Relaxed structures: P63/mmc Hf(10-10) on C2/c Y2GeO5(20-1)

8 cells of Hf(10-10) on 2 of Y2GeO5(20-1), with [0001] along [112]; the film is strained by +0.1% and −3.8% in the plane and +1.2% along its normal. The learned potential PET-MAD placed the film on the substrate, for up to three pairs of terminations. DFT then relaxed up to 6 Å on each side of the interface, with the rest of the substrate held and the rest of the film rigid, and the same atoms of each slab alone.

The interface (Ge20Hf80O100Y40), relaxed in r2SCAN+rVV10:
240
Lattice="3.4019 9.0443 0 -13.6074 0 0 0 0 44.8" pbc="T T F"
O -6.503 5.425 6.843
O 0.301 5.425 6.843
O -7.131 1.491 7.567
O -0.327 1.491 7.567
Y -11.846 0.901 7.938
Y -5.043 0.901 7.938
O -7.276 7.994 7.935
O -0.472 7.994 7.935
O -11.832 3.167 7.98
O -5.029 3.167 7.98
Ge -6.146 6.602 8.035
Ge 0.658 6.602 8.035
Y -7.147 3.691 8.094
Y -0.344 3.691 8.094
O -9.282 4.53 8.397
O -2.478 4.53 8.397
O -4.568 7.182 8.61
O 2.235 7.182 8.61
O -10.018 1.698 8.977
O -3.215 1.698 8.977
Ge -10.463 3.412 9.035
Ge -3.66 3.412 9.035
Y -9.028 6.673 9.09
Y -2.224 6.673 9.09
Y -8.188 0.47 9.156
Y -1.384 0.47 9.156
O -6.828 5.78 9.498
O -0.024 5.78 9.498
O -9.391 8.91 9.551
O -2.587 8.91 9.551
O -7.651 2.582 10.065
O -0.847 2.582 10.065
O -11.058 3.972 10.575
O -4.254 3.972 10.575
O -9.556 6.583 11.133
O -2.752 6.583 11.133
Y -5.127 5.991 11.296
Y 1.677 5.991 11.296
O -4.803 8.642 11.429
O 2.001 8.642 11.429
Ge -7.431 2.994 11.726
Ge -0.627 2.994 11.726
Y -9.342 8.83 11.762
Y -2.539 8.83 11.762
O -10.734 0.806 11.93
O -3.93 0.806 11.93
O -6.724 4.545 12.103
O 0.079 4.545 12.103
O -6.314 1.869 12.439
O 0.49 1.869 12.439
O -6.792 7.137 12.382
O 0.011 7.137 12.382
Y -11.097 2.922 12.599
Y -4.293 2.922 12.599
Ge -6.157 8.757 12.59
Ge 0.647 8.757 12.59
O -8.838 3.102 12.796
O -2.034 3.102 12.796
Y -8.556 5.701 12.918
Y -1.752 5.701 12.918
O -10.876 5.162 13.137
O -4.072 5.162 13.137
O -9.151 7.795 13.722
O -2.347 7.795 13.722
O -9.151 0.207 14.2
O -2.347 0.207 14.2
O -10.876 2.84 14.785
O -4.072 2.84 14.785
Y -8.556 2.301 15.004
Y -1.752 2.301 15.004
O -8.838 4.899 15.127
O -2.034 4.899 15.127
Y -11.097 5.08 15.323
Y -4.293 5.08 15.323
Ge -9.558 8.29 15.333
Ge -2.755 8.29 15.333
O -6.792 0.865 15.541
O 0.011 0.865 15.541
O -6.314 6.133 15.483
O 0.49 6.133 15.483
O -6.815 3.41 16.014
O -0.012 3.41 16.014
O -10.695 7.186 16.072
O -3.892 7.186 16.072
Ge -7.451 5.029 16.222
Ge -0.647 5.029 16.222
Y -5.913 8.239 16.232
Y 0.891 8.239 16.232
O -8.171 8.419 16.428
O -1.368 8.419 16.428
Y -11.855 1.973 16.551
Y -5.051 1.973 16.551
O -9.535 1.435 16.77
O -2.731 1.435 16.77
O -11.26 4.068 17.355
O -4.457 4.068 17.355
O -7.859 5.524 17.833
O -1.055 5.524 17.833
O -6.133 8.157 18.418
O 0.67 8.157 18.418
Y -8.453 7.618 18.637
Y -1.649 7.618 18.637
O -11.573 1.172 18.759
O -4.769 1.172 18.759
Y -9.315 1.353 18.956
Y -2.511 1.353 18.956
Ge -10.853 4.562 18.965
Ge -4.049 4.562 18.965
O -7.293 2.406 19.116
O -0.49 2.406 19.116
O -10.29 6.22 19.12
O -3.396 6.165 19.204
O -3.465 8.775 19.533
O -9.683 3.475 19.643
O -2.906 3.459 19.721
Ge -6.163 1.3 19.834
Ge -12.934 1.369 19.828
Y -7.674 4.514 19.763
Y -0.865 4.504 19.881
O -10.117 8.762 19.901
O -5.448 4.625 20.025
O 1.4 4.689 20.115
Y 1.673 7.235 20.339
Y -5.119 7.289 20.274
O -7.573 6.705 20.436
O -0.648 6.741 20.402
O -9.529 0.176 20.905
O -2.251 0.52 21.174
O -5.76 1.794 21.445
O -12.761 1.991 21.432
O -7.536 4.365 21.927
O -0.721 4.389 22.114
Y -5.366 3.897 22.277
O -5.532 6.151 22.278
O -10.069 7.315 22.342
O -3.341 7.79 22.264
O -10.46 2.364 22.442
Y -12.046 3.943 22.411
Ge -9.947 0.701 22.496
O 1.215 6.277 22.525
Y -1.143 6.713 22.537
Y -7.926 6.457 22.605
Y -13.383 0.368 22.721
Ge -3.009 1.003 22.691
O -0.754 8.825 23.074
O -3.739 2.554 23.256
Y -8.623 3.155 23.311
O -10.041 4.906 23.322
O -7.806 8.769 23.268
O -8.453 0.88 23.384
Y -6.23 0.666 23.451
Ge -4.406 6.902 23.495
O -1.529 1.347 23.647
O -2.921 5.673 23.646
Ge -11.009 6.529 23.724
O -6.453 2.906 23.93
Y -1.825 3.735 23.861
O 1.532 4.098 24.774
O -10.098 8.656 24.811
O -3.085 8.313 25.185
Hf -10.015 4.597 25.616
Hf -8.187 8.998 25.611
Hf -2.327 6.434 25.734
Hf -1.04 1.116 25.785
Hf 0.533 5.642 25.812
Hf -5.22 7.922 25.849
Hf -4.067 2.339 25.881
Hf -6.849 3.355 25.897
Hf -12.293 2.776 26.433
Hf -10.619 7.337 26.436
Hf -7.668 6.214 26.687
Hf -6.248 0.524 26.837
Hf -9.29 1.781 26.817
Hf 0.051 8.531 26.837
Hf -1.674 3.82 27.003
Hf -4.642 5.118 26.956
Hf -13.16 0.586 28.491
Hf -11.458 5.061 28.462
Hf -6.775 8.469 28.528
Hf -8.473 3.996 28.631
Hf -0.86 6.23 28.578
Hf -2.546 1.675 28.749
Hf -5.474 2.81 28.683
Hf -3.801 7.361 28.704
Hf -9.135 6.798 29.538
Hf 1.53 7.877 29.531
Hf -7.857 1.154 29.582
Hf -10.814 2.252 29.565
Hf -0.164 3.386 29.611
Hf -6.146 5.657 29.611
Hf -1.451 9.034 29.641
Hf -3.172 4.531 29.661
Hf -11.669 0.002 31.427
Hf -1.038 1.132 31.427
Hf -4.015 2.263 31.427
Hf -6.992 3.393 31.427
Hf -9.968 4.524 31.427
Hf 0.662 5.654 31.427
Hf -2.314 6.785 31.427
Hf -5.291 7.915 31.427
Hf -6.354 0.565 32.38
Hf -9.331 1.695 32.38
Hf -12.307 2.826 32.38
Hf -1.677 3.956 32.38
Hf -4.653 5.087 32.38
Hf -7.63 6.217 32.38
Hf -10.607 7.348 32.38
Hf 0.024 8.478 32.38
Hf -13.161 0.57 34.191
Hf -2.53 1.7 34.191
Hf -5.507 2.831 34.191
Hf -8.484 3.962 34.191
Hf -11.46 5.092 34.191
Hf -0.83 6.223 34.191
Hf -3.806 7.353 34.191
Hf -6.783 8.484 34.191
Hf -4.871 0.004 35.198
Hf -7.848 1.135 35.198
Hf -10.825 2.265 35.198
Hf -0.194 3.396 35.198
Hf -3.17 4.526 35.198
Hf -6.147 5.657 35.198
Hf -9.124 6.787 35.198
Hf 1.507 7.918 35.198
Hf -11.674 0.01 36.967
Hf -1.043 1.141 36.967
Hf -4.02 2.271 36.967
Hf -6.997 3.402 36.967
Hf -9.973 4.532 36.967
Hf 0.658 5.663 36.967
Hf -2.319 6.793 36.967
Hf -5.296 7.924 36.967
Hf -6.361 0.577 37.94
Hf -9.338 1.708 37.94
Hf -12.314 2.838 37.94
Hf -1.683 3.969 37.94
Hf -4.66 5.1 37.94
Hf -7.636 6.23 37.94
Hf -10.613 7.361 37.94
Hf 0.018 8.491 37.94

The strained slab of P63/mmc Hf(10-10) alone (Hf80), relaxed in r2SCAN+rVV10:
80
Lattice="3.4019 9.0443 0 -13.6074 0 0 0 0 25.6" pbc="T T F"
Hf -11.662 0.004 6.776
Hf -1.029 1.134 6.776
Hf -4.011 2.267 6.776
Hf -6.981 3.396 6.776
Hf -9.961 4.526 6.776
Hf 0.668 5.657 6.776
Hf -2.304 6.786 6.775
Hf -5.285 7.918 6.775
Hf -6.346 0.566 7.699
Hf -9.322 1.699 7.7
Hf -12.299 2.829 7.701
Hf -1.669 3.958 7.7
Hf -4.644 5.091 7.701
Hf -7.622 6.22 7.7
Hf -10.599 7.35 7.7
Hf 0.033 8.483 7.7
Hf -13.151 0.567 9.527
Hf -2.52 1.697 9.528
Hf -5.497 2.828 9.527
Hf -8.473 3.959 9.528
Hf -11.45 5.089 9.527
Hf -0.819 6.22 9.526
Hf -3.796 7.351 9.528
Hf -6.772 8.481 9.527
Hf -4.859 0.001 10.506
Hf -7.836 1.132 10.506
Hf -10.813 2.262 10.505
Hf -0.182 3.393 10.505
Hf -3.159 4.524 10.506
Hf -6.135 5.654 10.505
Hf -9.112 6.785 10.506
Hf 1.519 7.915 10.506
Hf -11.662 0 12.33
Hf -1.032 1.131 12.33
Hf -4.008 2.261 12.33
Hf -6.985 3.392 12.33
Hf -9.961 4.522 12.33
Hf 0.669 5.653 12.33
Hf -2.307 6.783 12.33
Hf -5.284 7.914 12.33
Hf -6.347 0.563 13.284
Hf -9.324 1.694 13.284
Hf -12.301 2.824 13.284
Hf -1.67 3.955 13.284
Hf -4.646 5.085 13.284
Hf -7.623 6.216 13.284
Hf -10.6 7.346 13.284
Hf 0.031 8.477 13.284
Hf -13.154 0.569 15.095
Hf -2.524 1.699 15.095
Hf -5.5 2.83 15.095
Hf -8.477 3.96 15.095
Hf -11.453 5.091 15.095
Hf -0.823 6.221 15.095
Hf -3.799 7.352 15.095
Hf -6.776 8.482 15.095
Hf -4.864 0.003 16.101
Hf -7.841 1.133 16.101
Hf -10.818 2.264 16.101
Hf -0.187 3.394 16.101
Hf -3.163 4.525 16.101
Hf -6.14 5.655 16.101
Hf -9.117 6.786 16.101
Hf 1.514 7.917 16.101
Hf -11.667 0.009 17.87
Hf -1.036 1.139 17.87
Hf -4.013 2.27 17.87
Hf -6.99 3.4 17.87
Hf -9.966 4.531 17.87
Hf 0.665 5.661 17.87
Hf -2.312 6.792 17.87
Hf -5.289 7.922 17.87
Hf -6.354 0.576 18.843
Hf -9.331 1.707 18.843
Hf -12.307 2.837 18.843
Hf -1.676 3.968 18.843
Hf -4.653 5.098 18.843
Hf -7.63 6.229 18.843
Hf -10.606 7.359 18.843
Hf 0.025 8.49 18.843
